Relaxed surfaces of HfTi2N2 (Immm)

Miller indices refer to the conventional cell with roughly a = 3.1 Å, b = 4.1 Å, c = 9.6 Å. A slab's termination, or an adsorbate's site, needn't be the most stable one. Unless it was free, the lattice is the bulk crystal's, which may come from another functional.

A (103) slab (4 Hf, 8 N and 8 Ti atoms), relaxed in RPBE:
20
Lattice="4.151 0 0 -2.0755 6.7757 0 0 0 22.0833" pbc="T T F"
N 0 0.039 7.58
Ti 0 2.102 7.642
N 2.075 2.324 7.578
Hf 2.075 4.58 7.744
Ti 2.075 0.239 7.854
Ti 0 0 9.776
N 2.075 0.131 9.942
Hf 2.075 2.374 9.927
N 2.075 4.631 9.881
Ti 0 4.78 10.059
Ti 2.075 4.563 12.024
N 2.075 2.436 12.141
Hf 2.075 0.194 12.156
N 0 4.712 12.202
Ti 0 2.568 12.307
Ti 2.075 2.329 14.23
Hf 0 4.764 14.339
Ti 0 0.466 14.442
N 2.075 0.244 14.505
N 0 2.529 14.503

A (103) slab with H added as an adsorbate (1 H, 8 Hf, 16 N and 16 Ti atoms), relaxed in RPBE with the first 20 atoms held:
41
Lattice="2.0755 6.7757 0 -8.3019 0 0 0 0 22.0833" pbc="T T F"
N -4.151 0.039 6.33
N 0 0.039 6.33
N -6.226 2.324 6.328
N -2.075 2.324 6.328
Ti -4.151 2.102 6.392
Ti 0 2.102 6.392
Hf -6.226 4.58 6.494
Hf -2.075 4.58 6.494
Ti -6.226 0.239 6.604
Ti -2.075 0.239 6.604
Ti -4.151 0 8.526
Ti 0 0 8.526
N -6.226 4.631 8.631
N -2.075 4.631 8.631
N -6.226 0.131 8.692
N -2.075 0.131 8.692
Hf -6.226 2.374 8.677
Hf -2.075 2.374 8.677
Ti -4.151 4.78 8.809
Ti 0 4.78 8.809
Ti -6.226 4.543 10.745
Ti -2.075 4.581 10.777
Hf -6.308 0.182 10.9
Hf -1.996 0.2 10.908
N -6.229 2.419 10.878
N -2.071 2.452 10.913
N -4.161 4.702 10.969
N 0.011 4.72 10.976
Ti -4.141 2.563 11.051
Ti -0.008 2.588 11.072
Ti -6.217 2.291 12.941
Ti -2.084 2.349 12.995
Hf -4.367 4.774 13.107
Hf 0.228 4.799 13.118
N -6.226 0.237 13.234
N -2.072 0.29 13.242
Ti -4.146 0.418 13.154
N -4.167 2.504 13.232
Ti 0.001 0.499 13.272
N 0.02 2.567 13.258
H -6.233 5.455 14.107

A (103) slab with H added as an adsorbate (1 H, 8 Hf, 16 N and 16 Ti atoms), relaxed in RPBE with the first 20 atoms held:
41
Lattice="2.0755 6.7757 0 -8.3019 0 0 0 0 22.0833" pbc="T T F"
N -4.151 0.039 6.33
N 0 0.039 6.33
N -6.226 2.324 6.328
N -2.075 2.324 6.328
Ti -4.151 2.102 6.392
Ti 0 2.102 6.392
Hf -6.226 4.58 6.494
Hf -2.075 4.58 6.494
Ti -6.226 0.239 6.604
Ti -2.075 0.239 6.604
Ti -4.151 0 8.526
Ti 0 0 8.526
N -6.226 4.631 8.631
N -2.075 4.631 8.631
N -6.226 0.131 8.692
N -2.075 0.131 8.692
Hf -6.226 2.374 8.677
Hf -2.075 2.374 8.677
Ti -4.151 4.78 8.809
Ti 0 4.78 8.809
Ti -6.227 4.565 10.763
Ti -2.075 4.571 10.762
Hf -6.227 0.19 10.903
Hf -2.074 0.195 10.904
N -6.226 2.433 10.891
N -2.075 2.445 10.902
N -4.152 4.706 10.954
N 0.002 4.709 10.953
Ti -4.152 2.564 11.051
Ti 0.002 2.568 11.05
Ti -6.227 2.319 12.975
Ti -2.074 2.329 12.983
H -2.075 4.482 13.072
Hf -4.239 4.762 13.09
Hf 0.088 4.766 13.089
Ti -4.147 0.473 13.19
Ti -0.002 0.468 13.194
N -4.157 2.523 13.249
N 0.007 2.531 13.248
N -6.229 0.241 13.262
N -2.073 0.248 13.266

A (103) slab with OH added as an adsorbate (1 H, 8 Hf, 16 N, 1 O and 16 Ti atoms), relaxed in RPBE with the first 20 atoms held:
42
Lattice="2.0755 6.7757 0 -8.3019 0 0 0 0 22.0833" pbc="T T F"
N -4.151 0.039 6.33
N 0 0.039 6.33
N -6.226 2.324 6.328
N -2.075 2.324 6.328
Ti -4.151 2.102 6.392
Ti 0 2.102 6.392
Hf -6.226 4.58 6.494
Hf -2.075 4.58 6.494
Ti -6.226 0.239 6.604
Ti -2.075 0.239 6.604
Ti -4.151 0 8.526
Ti 0 0 8.526
N -6.226 4.631 8.631
N -2.075 4.631 8.631
N -6.226 0.131 8.692
N -2.075 0.131 8.692
Hf -6.226 2.374 8.677
Hf -2.075 2.374 8.677
Ti -4.151 4.78 8.809
Ti 0 4.78 8.809
Ti -6.226 4.542 10.765
Ti -2.074 4.58 10.777
Hf -6.291 0.175 10.897
Hf -2.014 0.2 10.908
N -6.228 2.417 10.873
N -2.073 2.453 10.909
N -4.154 4.702 10.972
N 0.004 4.721 10.976
Ti -4.14 2.567 11.053
Ti -0.009 2.584 11.066
Ti -6.221 2.272 12.922
Ti -2.081 2.353 12.995
Hf -4.361 4.768 13.118
Hf 0.218 4.793 13.125
N -6.212 0.233 13.228
N -2.081 0.293 13.24
Ti -4.144 0.425 13.164
N -4.173 2.51 13.237
Ti -0.002 0.501 13.266
N 0.026 2.564 13.263
O -6.235 5.355 14.477
H -6.238 5.511 15.439

A (103) slab with OH added as an adsorbate (1 H, 8 Hf, 16 N, 1 O and 16 Ti atoms), relaxed in RPBE with the first 20 atoms held:
42
Lattice="2.0755 6.7757 0 -8.3019 0 0 0 0 22.0833" pbc="T T F"
N -4.151 0.039 6.33
N 0 0.039 6.33
N -6.226 2.324 6.328
N -2.075 2.324 6.328
Ti -4.151 2.102 6.392
Ti 0 2.102 6.392
Hf -6.226 4.58 6.494
Hf -2.075 4.58 6.494
Ti -6.226 0.239 6.604
Ti -2.075 0.239 6.604
Ti -4.151 0 8.526
Ti 0 0 8.526
N -6.226 4.631 8.631
N -2.075 4.631 8.631
N -6.226 0.131 8.692
N -2.075 0.131 8.692
Hf -6.226 2.374 8.677
Hf -2.075 2.374 8.677
Ti -4.151 4.78 8.809
Ti 0 4.78 8.809
Ti -6.206 4.564 10.785
Ti -2.096 4.571 10.787
Hf -6.22 0.17 10.909
Hf -2.081 0.196 10.903
N -6.222 2.43 10.888
N -2.079 2.448 10.888
N 0.001 4.712 10.935
Ti -0.001 2.56 11.044
N -4.152 4.713 10.985
Ti -4.149 2.589 11.05
Ti -6.231 2.32 12.956
Ti -2.07 2.305 12.963
Hf 0 4.767 13.055
N -6.226 0.273 13.218
Ti -4.148 0.476 13.18
Ti -0.002 0.478 13.175
N -4.15 2.492 13.218
N 0 2.531 13.243
N -2.076 0.227 13.259
Hf -4.139 4.744 13.334
O -4.093 4.779 15.331
H -4.099 5.482 15.991
